Relaxed structures from a DFT study of a Si dangling bond (backed by one Ge, one O and one Si) near the interface of HfO2/SiO2 on Si0.75Ge0.25(001) strained to Si

They can include metastable forms and reference structures, such as a clean host or a free molecule. Learned potentials proposed many of the starting structures, and made any amorphous part.

A reaction's end (FGe22H5Hf33O130Si100), relaxed in r2SCAN:
291
Lattice="10.8885 0 0 0 10.8885 0 1.0626 -0.3853 38.1647" pbc="T T T"
O 2.823 2.749 0.082
O 8.291 8.119 0.132
Si 4.027 3.847 0.227
Si 9.455 9.256 0.205
Si 1.573 1.733 0.327
Si 1.976 7.041 0.295
Si 4.049 9.372 0.28
Si 7.184 6.965 0.404
Si 7.481 1.786 0.488
Si 9.121 3.554 0.487
Ge 2.804 0.039 1.54
Si 0.222 8.12 1.5
Si 8.491 0.034 1.636
Si 5.655 2.756 1.609
Si 3.047 5.489 1.639
Ge 5.565 8.162 1.631
Ge 8.28 5.371 1.733
Ge 10.933 2.734 1.764
Si 4.272 1.356 2.936
Ge 1.535 4.191 2.994
Si 9.786 6.77 2.96
Si 1.498 9.503 2.969
Ge 6.997 9.595 2.968
Si 6.893 4.072 3.135
Si 4.312 6.787 3.11
Si 9.743 1.274 3.175
Ge 8.379 8.138 4.344
Si 5.589 0.02 4.37
Ge 2.908 2.715 4.354
Si 8.322 2.692 4.426
Si 0.178 5.484 4.43
Si 2.888 8.179 4.369
Si 5.626 5.452 4.513
Si 0.234 10.821 4.469
Si 1.566 1.346 5.8
Si 6.951 1.344 5.751
Si 4.234 4.082 5.782
Si 9.712 4.074 5.776
Si 1.542 6.828 5.75
Si 7.019 6.809 5.821
Si 4.263 9.527 5.765
Si 9.716 9.495 5.772
Ge 8.329 -0.024 7.133
Ge 5.585 2.692 7.141
Si 2.943 0.02 7.162
Si 11.074 2.709 7.155
Si 8.386 5.449 7.165
Ge 2.879 5.457 7.158
Ge 11.043 8.118 7.164
Si 5.632 8.172 7.162
Si 9.713 1.342 8.517
Si 1.518 4.079 8.547
Ge 6.976 4.093 8.53
Si 4.29 6.796 8.539
Ge 1.547 9.536 8.528
Si 4.269 1.346 8.587
Si 9.697 6.772 8.598
Si 6.981 9.51 8.562
Si 5.662 0.001 9.937
Si 11.012 -0.035 9.894
Ge 8.331 2.668 9.938
Si 2.922 2.768 9.901
Si 5.607 5.441 9.93
Si 11.069 5.42 9.949
Si 8.332 8.154 9.943
Ge 2.938 8.153 9.951
Si 1.53 1.349 11.116
Si 9.672 4.076 11.276
Si 1.535 6.785 11.321
Si 6.95 6.798 11.283
Si 4.343 9.536 11.296
Si 9.675 9.512 11.345
Si 6.979 1.315 11.396
Si 4.29 4.093 11.35
Ge 2.925 0.078 12.521
Ge 11.018 2.596 12.519
Ge 8.293 5.431 12.68
Si 2.959 5.518 12.692
Si 11.069 8.153 12.682
Si 8.315 -0.061 12.795
Si 5.638 2.706 12.758
Ge 5.648 8.154 12.754
Ge 1.56 4.002 13.815
Si 1.617 9.574 13.9
Si 4.271 1.309 14.077
Si 9.74 1.279 14.073
Si 9.691 6.802 14.059
Si 6.95 4.072 14.169
Si 4.197 6.891 14.208
Ge 7.015 9.484 14.346
Si 10.894 5.118 15.126
Si 2.633 2.494 15.23
Si 0.528 0.171 15.332
Si 8.677 2.927 15.322
Si 3.245 8.772 15.389
Si 5.05 10.402 15.402
Si 5.8 5.729 15.459
Si 8.22 7.791 15.639
O 1.551 1.379 15.73
H 11.013 8.219 15.705
O 9.814 4.054 15.77
O 7.029 6.714 15.903
H 0.577 7.679 15.928
F 0.95 5.725 16.278
O 3.029 3.306 16.577
O 8.161 2.172 16.676
H 5.299 -0.049 16.806
O 11.195 10.304 16.779
O 5.075 5.39 16.879
O 2.503 8.711 16.886
O 8.872 8.051 17.13
Si 1.268 9.38 17.734
O 6.458 3.545 18.037
Si 2.571 3.357 18.13
Si 7.841 2.711 18.17
O 10.021 5.903 18.172
O 1.045 3.924 18.284
Si 5.289 4.635 18.284
Si 9.772 7.49 18.375
O 11.193 8.265 18.411
O 2.682 1.868 18.73
O 9.205 3.467 18.657
O 3.807 4.191 18.805
Si 10.488 4.482 18.824
O 1.941 10.245 18.921
O 7.423 1.507 19.139
O 5.924 5.56 19.454
Si 2.062 0.763 19.715
O 8.981 7.73 19.802
O 0.566 1.304 20.077
O 6.657 10.07 20.149
Si 7.521 0.546 20.422
O 10.697 4.737 20.397
O 9.121 0.266 20.591
Si 6.36 5.183 20.971
O 2.933 0.592 21.059
Si 10.377 1.04 21.225
O 7.804 4.527 21.248
Si 9.173 7.986 21.395
Hf 5.977 8.8 21.476
O 5.257 4.152 21.603
O 6.356 6.658 21.671
O 7.069 1.202 21.819
O 3.228 5.756 21.828
O 10.338 8.954 21.758
Hf 9.689 4.461 22.002
O 10.006 2.416 22.076
O 4.125 8.23 22.051
O 7.831 8.566 22.223
O 2.823 3.142 22.344
O 9.299 6.577 22.251
O 1.525 7.696 22.313
Si 3.862 4.364 22.361
O 11.024 0.279 22.504
Si 2.989 7.183 22.534
O 5.373 10.274 22.742
Hf 3.127 1.035 22.972
O 11.267 4.813 23.315
Hf 0.669 9.232 23.29
Hf 7.555 6.633 23.497
O 2.561 9.952 23.458
Hf 6.557 0.845 23.705
O 4.885 1.959 23.754
O 1.563 1.811 23.908
O 3.814 4.601 24.018
O 6.444 5.004 23.983
Hf 10.409 1.535 24.127
O 8.833 4.86 24.118
O 8.383 1.979 24.177
O 3.32 7.204 24.21
O 5.855 7.611 24.206
Hf 1.82 3.826 24.341
Hf 4.415 9.188 24.287
O 11.437 7.823 24.824
Hf 10.404 6.029 24.899
O 10.607 10.594 24.898
O 8.703 7.446 24.953
Hf 5.015 5.919 25.149
O 6.195 10.141 25.058
O 3.692 0.336 25.221
Hf 7.478 3.602 25.177
O 10.971 3.071 25.426
O 1.353 5.476 25.635
O 6.557 1.664 25.718
Hf 4.52 2.194 25.893
O 2.693 3.005 26.065
O 5.564 4.007 26.094
Hf 2.131 7.312 26.172
O 3.691 8.768 26.192
O 6.675 6.263 26.488
O 3.734 6.018 26.672
O 8.576 9.76 26.688
O 9.762 5.986 26.773
Hf 6.792 -0.255 26.923
Hf 8.271 7.577 26.948
O 1.429 0.767 27.009
O 1.254 9.111 27.032
Hf 10.495 10.41 26.951
O 7.971 3.748 27.07
Hf 2.994 10.466 27.067
O 9.897 1.443 27.194
Hf 0.912 2.706 27.319
O 4.667 0.876 27.518
O 6.467 8.804 27.72
Hf 6.483 4.904 28.054
O 1.919 6.895 28.234
O 9.946 7.934 28.186
O 7.242 1.12 28.358
O 10.364 3.903 28.365
Hf 8.85 2.484 28.539
O 2.214 3.78 28.481
O 4.878 3.651 28.61
Hf 3.35 5.462 28.653
O 7.995 6.16 28.713
Hf 9.927 5.843 28.913
O 5.196 6.373 29.011
O 2.744 9.711 29.028
O 10.593 10.323 29.036
Hf 11.695 8.5 29.14
Hf 5.572 1.867 29.366
O 0.898 1.855 29.508
O 7.271 3.456 29.565
Hf 5.737 8.313 29.55
O 5.384 10.469 29.822
O 3.703 1.494 30.057
O 11.042 6.924 30.276
O 9.252 1.869 30.435
Hf 2.331 2.956 30.359
O 2.88 5.099 30.541
O 7.354 8.186 30.528
Hf 10.872 0.477 30.745
Hf 3.581 10.348 30.68
O 9.508 4.654 30.897
O 4.373 8.454 31.049
O 0.891 9.348 31.048
O 5.823 2.491 31.399
Hf 7.901 3.229 31.555
O 1.92 0.842 31.76
O 1.026 3.675 31.81
Si 10.546 4.489 32.114
Si 7.68 8.389 32.097
O 3.472 3.365 32.231
O 7.043 4.915 32.227
Hf 11.133 7.854 32.301
O 9.852 0.077 32.434
O 2.361 7.198 32.42
O 9.141 7.828 32.365
O 7.431 9.938 32.464
Hf 2.483 5.169 32.615
Si 4.803 2.586 32.673
O 7.776 1.69 32.788
O 11.203 5.798 32.783
O 6.468 7.576 32.913
O 3.183 9.822 32.86
O 4.234 1.102 33.043
Si 8.378 0.229 33.076
Si 2.72 0.46 33.148
O 4.692 5.927 33.095
Hf 4.022 7.935 33.12
O 9.724 3.568 33.211
Si 6.342 5.922 33.243
O 5.411 3.305 34.006
O 11.168 8.704 34.093
O 1.893 0.764 34.464
O 2.408 5.167 34.577
O 8.232 0.042 34.7
O 7.152 5.82 34.656
Si 9.946 3.414 34.873
O 3.384 7.582 34.976
O 11.474 2.867 35.21
O 8.755 2.485 35.414
O 9.606 4.893 35.415
O 9.227 7.449 35.397
O 3.456 2.525 35.482
Si 5.083 2.779 35.531
Si 10.727 8.115 35.522
Si 1.923 1.945 35.584
Si 8.457 6.039 35.612
Si 2.407 6.418 35.599
Si 7.773 1.216 35.709
O 6.16 1.544 35.663
O 11.788 6.95 35.881
O 5.419 3.77 36.785
O 10.787 9.188 36.773
O 1.828 1.252 37.045
O 2.815 5.839 37.067
O 7.843 5.959 37.114
O 8.094 0.747 37.212
H 5.766 9.559 37.239
H 10.683 3.606 37.335
O 3.997 7.889 37.97

A reaction's end (FGe22H5Hf33O130Si100), relaxed in r2SCAN:
291
Lattice="10.8885 0 0 0 10.8885 0 1.0626 -0.3853 38.1647" pbc="T T T"
O 2.835 2.768 0.074
O 8.303 8.138 0.119
Si 4.043 3.862 0.218
Si 9.47 9.271 0.194
Si 1.588 1.749 0.325
Si 1.992 7.059 0.291
Si 4.061 9.392 0.274
Si 7.199 6.981 0.395
Si 7.497 1.802 0.485
Si 9.135 3.573 0.481
Ge 2.82 0.058 1.538
Si 0.236 8.139 1.494
Si 8.509 0.052 1.631
Si 5.67 2.775 1.604
Si 3.065 5.507 1.634
Ge 5.581 8.182 1.622
Ge 8.296 5.392 1.728
Ge 0.06 2.756 1.759
Si 4.286 1.378 2.934
Ge 1.549 4.214 2.991
Si 9.799 6.793 2.957
Si 1.511 9.525 2.965
Ge 7.011 9.616 2.962
Si 6.907 4.095 3.129
Si 4.327 6.81 3.104
Si 9.758 1.297 3.17
Ge 8.393 8.164 4.342
Si 5.604 0.044 4.367
Ge 2.923 2.74 4.352
Si 8.336 2.717 4.421
Si 0.193 5.511 4.428
Si 2.902 8.203 4.363
Si 0.249 -0.042 4.464
Si 5.642 5.476 4.508
Si 6.965 1.372 5.748
Si 1.556 6.859 5.75
Si 1.578 1.372 5.797
Si 4.247 4.11 5.779
Si 9.724 4.101 5.773
Si 7.031 6.835 5.818
Si 9.73 9.525 5.769
Si 4.275 9.553 5.762
Ge 8.345 0.009 7.131
Ge 5.6 2.723 7.139
Si 2.955 0.047 7.16
Si 11.086 2.738 7.153
Ge 2.895 5.487 7.156
Si 8.398 5.478 7.165
Si 5.645 8.2 7.159
Ge 11.057 8.153 7.165
Si 9.723 1.378 8.521
Si 1.53 4.112 8.542
Ge 6.986 4.127 8.535
Si 4.303 6.826 8.54
Ge 1.556 9.574 8.537
Si 4.28 1.377 8.581
Si 9.71 6.806 8.594
Si 6.995 9.542 8.555
Si 5.677 0.034 9.927
Si 11.023 0.009 9.905
Ge 8.345 2.707 9.945
Si 2.934 2.8 9.895
Si 5.618 5.474 9.94
Si 11.081 5.453 9.944
Si 8.345 8.19 9.938
Ge 2.948 8.181 9.95
Si 1.538 1.405 11.128
Si 9.687 4.121 11.282
Si 1.545 6.812 11.322
Si 6.969 6.836 11.286
Si 4.357 9.569 11.283
Si 9.679 9.552 11.347
Si 6.985 1.349 11.391
Si 4.294 4.12 11.353
Ge 2.943 0.115 12.503
Ge 11.041 2.667 12.543
Si 2.958 5.538 12.7
Ge 8.317 5.482 12.692
Ge 5.661 8.195 12.746
Si 11.079 8.188 12.675
Si 8.319 -0.017 12.795
Si 5.643 2.735 12.758
Ge 1.547 4.078 13.887
Si 1.627 9.605 13.867
Si 4.268 1.337 14.077
Si 9.751 1.327 14.062
Si 9.727 6.859 14.076
Si 6.965 4.106 14.158
Si 4.212 6.916 14.185
Ge 7.011 9.532 14.345
Si 2.623 2.508 15.237
Si 10.902 5.222 15.232
Si 0.526 0.182 15.295
Si 8.695 2.977 15.319
Si 5.815 5.76 15.443
Si 3.228 8.772 15.353
Si 5.029 10.419 15.402
Si 8.227 7.841 15.618
O 1.551 1.379 15.746
O 9.798 4.112 15.798
O 7.042 6.752 15.868
H 0.781 5.831 16.338
O 3.056 3.307 16.582
O 8.165 2.203 16.661
O 11.155 10.244 16.692
H 5.271 -0.036 16.808
O 2.429 8.65 16.812
O 5.105 5.42 16.872
O 8.852 8.074 17.125
Si 1.243 9.368 17.678
O 6.47 3.566 18.048
Si 2.589 3.396 18.128
Si 7.854 2.731 18.158
O 1.062 3.987 18.233
O 10.022 5.92 18.163
Si 5.307 4.668 18.278
Si 9.745 7.506 18.361
O 11.154 8.291 18.393
O 9.223 3.477 18.652
O 2.683 1.924 18.765
O 3.824 4.231 18.797
Si 10.498 4.501 18.807
O 1.92 10.301 18.811
O 7.45 1.515 19.121
O 5.948 5.582 19.456
Si 2.052 0.769 19.68
F 2.645 7.633 19.721
O 8.96 7.724 19.796
O 0.558 1.301 20.062
O 6.668 10.078 20.125
Si 7.53 0.554 20.401
O 10.723 4.742 20.382
H 2.004 7.746 20.403
O 9.124 0.252 20.591
O 2.909 0.547 21.031
Si 6.39 5.177 20.962
Si 10.38 1.03 21.216
O 7.836 4.52 21.23
Si 9.182 7.974 21.386
Hf 6.01 8.788 21.439
O 5.299 4.134 21.596
O 6.389 6.647 21.68
O 10.385 8.908 21.721
O 7.076 1.215 21.797
O 3.275 5.725 21.856
Hf 9.716 4.452 21.987
O 10.026 2.406 22.073
O 9.309 6.568 22.247
O 1.613 7.713 22.21
O 4.204 8.209 22.154
O 7.851 8.574 22.215
O 2.86 3.114 22.325
Si 3.91 4.326 22.367
O 11.02 0.253 22.491
Si 3.048 7.151 22.554
O 5.412 10.258 22.716
Hf 3.146 1.009 22.939
O 11.298 4.807 23.3
Hf 0.698 9.218 23.267
O 2.58 9.933 23.445
Hf 7.571 6.61 23.505
Hf 6.582 0.83 23.681
O 4.904 1.932 23.731
O 1.584 1.788 23.881
O 3.852 4.549 24.027
O 6.471 4.974 23.986
Hf 10.432 1.509 24.122
O 8.861 4.837 24.109
O 8.41 1.951 24.169
O 3.324 7.16 24.223
O 5.883 7.572 24.248
Hf 1.841 3.803 24.329
Hf 4.456 9.159 24.268
O 11.478 7.789 24.767
Hf 10.425 6.005 24.89
O 10.642 10.562 24.883
O 8.732 7.426 24.951
O 6.223 10.123 25.036
O 3.714 0.315 25.204
Hf 7.505 3.575 25.178
Hf 5.042 5.882 25.164
O 10.998 3.049 25.41
O 1.374 5.45 25.63
O 6.576 1.645 25.697
Hf 4.537 2.171 25.866
O 2.71 2.98 26.055
O 5.59 3.979 26.105
Hf 2.154 7.287 26.163
O 3.71 8.747 26.173
O 6.705 6.232 26.494
O 3.753 5.997 26.674
O 8.598 9.741 26.675
O 9.791 5.97 26.769
Hf 8.295 7.556 26.946
Hf 10.517 10.39 26.942
Hf 6.814 10.616 26.905
O 1.449 0.744 26.997
O 1.27 9.083 27.01
Hf 3.017 10.445 27.046
O 7.999 3.726 27.068
O 9.918 1.423 27.175
Hf 0.939 2.686 27.312
O 4.685 0.863 27.501
O 6.487 8.789 27.708
Hf 6.511 4.882 28.065
O 1.941 6.876 28.228
O 9.967 7.919 28.178
O 7.261 1.101 28.343
O 10.388 3.88 28.356
Hf 8.876 2.459 28.532
O 2.239 3.763 28.474
O 4.9 3.644 28.629
Hf 3.377 5.444 28.656
O 8.025 6.141 28.714
Hf 9.956 5.822 28.908
O 5.223 6.36 29.008
O 2.765 9.692 29.009
O 10.618 10.307 29.024
Hf 0.831 8.482 29.128
Hf 5.592 1.846 29.36
O 0.921 1.837 29.498
Hf 5.758 8.305 29.541
O 7.3 3.434 29.559
O 5.399 10.458 29.813
O 3.721 1.477 30.048
O 11.066 6.909 30.268
O 9.276 1.847 30.427
Hf 2.351 2.941 30.354
O 2.89 5.086 30.538
O 7.377 8.186 30.516
Hf 10.896 0.46 30.738
Hf 3.591 10.332 30.668
O 9.536 4.635 30.886
O 4.39 8.441 31.037
O 0.922 9.333 31.036
O 5.848 2.47 31.392
Hf 7.926 3.212 31.55
O 1.941 0.829 31.753
O 1.049 3.655 31.81
Si 10.571 4.474 32.108
Si 7.705 8.376 32.086
O 3.499 3.353 32.219
O 7.064 4.898 32.217
O 9.165 7.812 32.349
Hf 11.159 7.84 32.292
O 9.876 0.06 32.428
O 2.385 7.184 32.414
O 7.457 9.922 32.467
Hf 2.508 5.155 32.616
Si 4.828 2.572 32.666
O 7.803 1.675 32.781
O 11.228 5.785 32.774
O 6.491 7.56 32.896
O 3.204 9.81 32.85
O 4.255 1.09 33.039
Si 8.404 0.215 33.076
Si 2.743 0.449 33.142
O 4.714 5.914 33.088
Hf 4.046 7.924 33.111
O 9.742 3.56 33.204
Si 6.364 5.908 33.233
O 5.435 3.296 33.996
O 11.188 8.699 34.08
O 1.915 0.756 34.458
O 2.429 5.164 34.577
O 7.176 5.812 34.646
O 8.256 0.037 34.7
Si 9.966 3.41 34.867
O 3.407 7.578 34.967
O 11.494 2.862 35.199
O 8.774 2.483 35.406
O 9.627 4.891 35.406
O 9.248 7.447 35.384
O 3.476 2.521 35.471
Si 5.104 2.775 35.524
Si 10.747 8.116 35.512
Si 1.944 1.941 35.577
Si 8.478 6.038 35.604
Si 2.428 6.419 35.595
Si 7.793 1.214 35.706
O 6.18 1.54 35.656
O 11.809 6.952 35.871
O 5.438 3.772 36.773
O 10.806 9.193 36.759
O 1.847 1.255 37.04
O 2.835 5.849 37.066
O 7.863 5.966 37.105
O 8.113 0.753 37.211
H 5.775 9.58 37.232
H 10.696 3.623 37.327
O 4.008 7.909 37.963

A reaction's end (FGe22H5Hf33O130Si100), relaxed in r2SCAN:
291
Lattice="10.8885 0 0 0 10.8885 0 1.0626 -0.3853 38.1647" pbc="T T T"
O 2.825 2.751 0.076
O 8.294 8.121 0.123
Si 4.032 3.849 0.216
Si 9.459 9.257 0.193
Si 1.577 1.735 0.321
Si 1.982 7.045 0.286
Si 4.054 9.376 0.272
Si 7.188 6.966 0.394
Si 7.486 1.788 0.48
Si 9.127 3.558 0.478
Ge 2.811 0.043 1.534
Si 0.228 8.125 1.491
Si 8.499 0.038 1.627
Si 5.661 2.761 1.601
Si 3.054 5.493 1.63
Ge 5.572 8.167 1.622
Ge 8.287 5.376 1.725
Ge 0.05 2.74 1.757
Si 4.278 1.361 2.929
Ge 1.541 4.197 2.987
Si 9.792 6.776 2.952
Si 1.503 9.508 2.961
Ge 7.004 9.6 2.96
Si 6.899 4.077 3.127
Si 4.319 6.793 3.102
Si 9.75 1.279 3.167
Ge 2.916 2.722 4.347
Ge 8.386 8.146 4.338
Si 5.597 0.028 4.363
Si 8.329 2.699 4.419
Si 0.186 5.493 4.424
Si 2.895 8.186 4.361
Si 5.634 5.459 4.505
Si 0.242 10.829 4.461
Si 6.959 1.353 5.744
Si 1.55 6.838 5.745
Si 1.573 1.354 5.793
Si 4.241 4.091 5.775
Si 9.719 4.083 5.769
Si 7.026 6.817 5.814
Si 4.27 9.535 5.758
Si 9.724 9.505 5.765
Ge 8.339 -0.012 7.127
Ge 5.595 2.703 7.134
Si 11.082 2.719 7.149
Si 2.951 0.028 7.156
Ge 2.889 5.467 7.152
Si 8.395 5.459 7.16
Ge 11.052 8.132 7.159
Si 5.641 8.181 7.156
Si 9.72 1.357 8.514
Si 1.528 4.089 8.54
Ge 6.984 4.105 8.527
Si 4.299 6.805 8.534
Ge 1.554 9.55 8.529
Si 4.278 1.356 8.578
Si 9.707 6.785 8.591
Si 6.991 9.522 8.554
Si 5.673 0.013 9.928
Si 11.021 -0.015 9.895
Ge 8.34 2.684 9.938
Si 2.934 2.778 9.893
Si 11.079 5.432 9.941
Si 5.616 5.453 9.93
Ge 2.946 8.161 9.947
Si 8.344 8.17 9.935
Si 1.54 1.372 11.118
Si 4.3 4.099 11.348
Si 9.684 4.095 11.274
Si 1.545 6.79 11.318
Si 6.963 6.814 11.277
Si 4.355 9.545 11.284
Si 9.68 9.533 11.341
Si 6.984 1.329 11.391
Ge 2.939 0.088 12.507
Ge 11.037 2.63 12.525
Si 2.966 5.517 12.691
Ge 8.307 5.453 12.68
Ge 5.662 8.17 12.745
Si 11.078 8.168 12.669
Si 8.32 -0.038 12.793
Si 5.647 2.716 12.762
Ge 1.561 4.032 13.854
Si 1.625 9.574 13.876
Si 4.27 1.313 14.075
Si 9.755 1.303 14.061
Si 9.704 6.847 14.054
Si 6.97 4.087 14.167
Si 4.215 6.89 14.186
Ge 7.016 9.506 14.344
Si 10.902 5.194 15.146
Si 2.622 2.48 15.233
Si 0.526 0.153 15.301
Si 8.713 2.96 15.319
Si 3.234 8.747 15.358
Si 5.033 10.395 15.396
Si 5.818 5.742 15.451
Si 8.231 7.819 15.629
O 1.549 1.354 15.741
O 9.83 4.106 15.777
O 7.041 6.737 15.89
F 0.903 5.914 16.272
O 3.036 3.29 16.575
O 8.195 2.182 16.66
O 11.167 10.224 16.707
H 5.274 -0.062 16.805
O 2.467 8.647 16.836
O 5.091 5.401 16.873
O 8.883 8.06 17.119
Si 1.253 9.343 17.686
O 6.462 3.528 18.004
Si 2.569 3.357 18.123
Si 7.853 2.707 18.154
O 9.993 5.891 18.175
O 1.047 3.944 18.253
Si 5.297 4.617 18.264
Si 9.766 7.481 18.365
O 11.197 8.234 18.388
O 2.67 1.874 18.734
O 9.212 3.458 18.656
O 3.812 4.188 18.789
Si 10.488 4.479 18.819
O 1.935 10.245 18.845
O 7.436 1.503 19.121
H 5.054 8.438 19.277
O 5.934 5.527 19.445
H 5.024 7.716 19.5
Si 2.047 0.74 19.686
O 8.974 7.734 19.787
O 11.438 1.27 20.051
O 6.655 10.09 20.14
Si 7.517 0.558 20.418
O 10.708 4.724 20.391
O 9.11 0.259 20.604
O 2.911 0.549 21.032
Si 6.358 5.151 20.969
Si 10.377 1.025 21.219
O 7.803 4.5 21.241
Si 9.154 7.975 21.385
Hf 5.953 8.777 21.419
O 5.25 4.121 21.589
O 6.336 6.629 21.661
O 7.052 1.228 21.803
O 3.235 5.74 21.82
O 10.319 8.938 21.764
Hf 9.691 4.449 21.995
O 10.016 2.404 22.069
O 4.126 8.214 22.113
O 9.281 6.562 22.232
O 7.8 8.545 22.192
O 2.811 3.12 22.319
Si 3.856 4.337 22.347
O 1.521 7.676 22.305
O 11.031 0.264 22.494
Si 2.979 7.155 22.548
O 5.367 10.258 22.711
Hf 3.115 1.008 22.949
O 11.267 4.804 23.307
Hf 0.661 9.212 23.287
Hf 7.541 6.614 23.488
O 2.549 9.935 23.451
Hf 6.544 0.827 23.679
O 4.868 1.936 23.733
O 1.563 1.793 23.9
O 3.809 4.569 24.005
O 6.44 4.979 23.973
Hf 10.407 1.515 24.12
O 8.83 4.84 24.105
O 8.382 1.954 24.164
O 3.304 7.163 24.219
O 5.849 7.577 24.22
Hf 1.814 3.806 24.334
Hf 4.418 9.159 24.261
O 11.431 7.801 24.818
Hf 10.396 6.008 24.894
O 8.695 7.425 24.942
O 10.604 10.572 24.888
O 6.192 10.118 25.033
Hf 5.008 5.888 25.147
O 3.687 0.317 25.208
Hf 7.474 3.578 25.166
O 10.966 3.051 25.416
O 1.344 5.453 25.634
O 6.547 1.642 25.693
Hf 4.51 2.17 25.873
O 2.686 2.987 26.059
O 5.559 3.981 26.086
Hf 2.128 7.29 26.166
O 3.684 8.748 26.172
O 6.671 6.237 26.484
O 3.73 5.993 26.67
O 8.571 9.739 26.674
O 9.751 5.964 26.767
Hf 8.264 7.556 26.939
Hf 10.49 10.389 26.943
Hf 6.786 10.614 26.9
O 1.424 0.746 26.999
O 1.249 9.09 27.022
Hf 2.99 10.444 27.049
O 7.965 3.724 27.06
O 9.894 1.422 27.182
Hf 0.91 2.686 27.312
O 4.661 0.858 27.503
O 6.46 8.787 27.706
Hf 6.48 4.883 28.05
O 1.918 6.877 28.23
O 9.942 7.915 28.174
O 7.235 1.099 28.338
O 10.358 3.881 28.356
Hf 8.846 2.461 28.527
O 2.209 3.763 28.477
O 4.874 3.636 28.61
Hf 3.349 5.443 28.65
O 7.991 6.141 28.709
Hf 9.923 5.823 28.905
O 5.195 6.357 29.005
O 2.742 9.691 29.014
O 10.588 10.304 29.027
Hf 11.692 8.481 29.129
Hf 5.568 1.845 29.354
O 0.895 1.836 29.5
Hf 5.735 8.299 29.539
O 7.269 3.434 29.555
O 5.379 10.454 29.814
O 3.698 1.475 30.048
O 11.036 6.907 30.268
O 9.247 1.847 30.424
Hf 2.328 2.937 30.353
O 2.876 5.08 30.537
O 7.353 8.179 30.516
Hf 10.869 0.459 30.736
Hf 3.573 10.33 30.668
O 9.507 4.634 30.888
O 4.371 8.437 31.038
O 0.892 9.33 31.038
O 5.822 2.47 31.389
Hf 7.898 3.209 31.544
O 1.917 0.825 31.753
O 1.024 3.655 31.805
Si 10.545 4.471 32.106
Si 7.68 8.374 32.086
O 3.471 3.347 32.224
O 7.042 4.896 32.219
Hf 11.133 7.836 32.29
O 9.851 0.06 32.428
O 2.361 7.179 32.411
O 9.14 7.812 32.354
O 7.431 9.921 32.462
Hf 2.482 5.151 32.61
Si 4.803 2.567 32.664
O 7.776 1.674 32.782
O 11.202 5.781 32.774
O 6.468 7.559 32.899
O 3.181 9.805 32.85
O 4.233 1.084 33.038
Si 8.378 0.214 33.072
Si 2.719 0.443 33.14
O 4.693 5.91 33.089
Hf 4.023 7.919 33.107
O 9.723 3.554 33.205
Si 6.342 5.906 33.233
O 5.413 3.289 33.995
O 11.169 8.691 34.081
O 1.895 0.75 34.458
O 2.407 5.157 34.574
O 7.155 5.808 34.647
O 8.233 0.03 34.696
Si 9.947 3.403 34.866
O 3.385 7.572 34.966
O 11.475 2.855 35.202
O 8.756 2.474 35.408
O 9.607 4.882 35.408
O 9.23 7.439 35.388
O 3.457 2.514 35.475
Si 5.085 2.767 35.522
Si 10.729 8.107 35.511
Si 1.925 1.934 35.576
Si 8.459 6.03 35.603
Si 2.409 6.411 35.591
Si 7.774 1.206 35.704
O 6.162 1.533 35.659
O 11.79 6.942 35.876
O 5.421 3.764 36.773
O 10.79 9.184 36.76
O 1.831 1.246 37.04
O 2.82 5.838 37.061
O 7.846 5.956 37.106
O 8.097 0.742 37.209
H 5.77 9.564 37.231
H 10.69 3.611 37.327
O 4.002 7.893 37.962
